Relaxed surfaces of SbAs (R-3m)

Miller indices refer to the conventional cell with roughly a = 4.1 Å, c = 21.9 Å. A slab's termination, or an adsorbate's site, needn't be the most stable one. Unless it was free, the lattice is the bulk crystal's, which may come from another functional.

A (0001) slab (4 As and 4 Sb atoms), relaxed in r2SCAN+D4:
8
Lattice="4.0493 0 0 -2.0246 3.5068 0 0 0 26.9028" pbc="T T F"
As 0 0 7.126
Sb 0 2.338 8.505
Sb 2.025 1.169 10.992
As 0 0 12.367
As 0 2.338 14.536
Sb 2.025 1.169 15.91
Sb 0 0 18.398
As 0 2.338 19.777

A (0001) slab (4 As and 4 Sb atoms), relaxed in r2SCAN+D4:
8
Lattice="4.0493 0 0 -2.0246 3.5068 0 0 0 26.597" pbc="T T F"
Sb 0 0 7.114
As 0 2.338 8.518
As 2.025 1.169 10.694
Sb 0 0 12.07
Sb 0 2.338 14.527
As 2.025 1.169 15.903
As 0 0 18.079
Sb 0 2.338 19.483
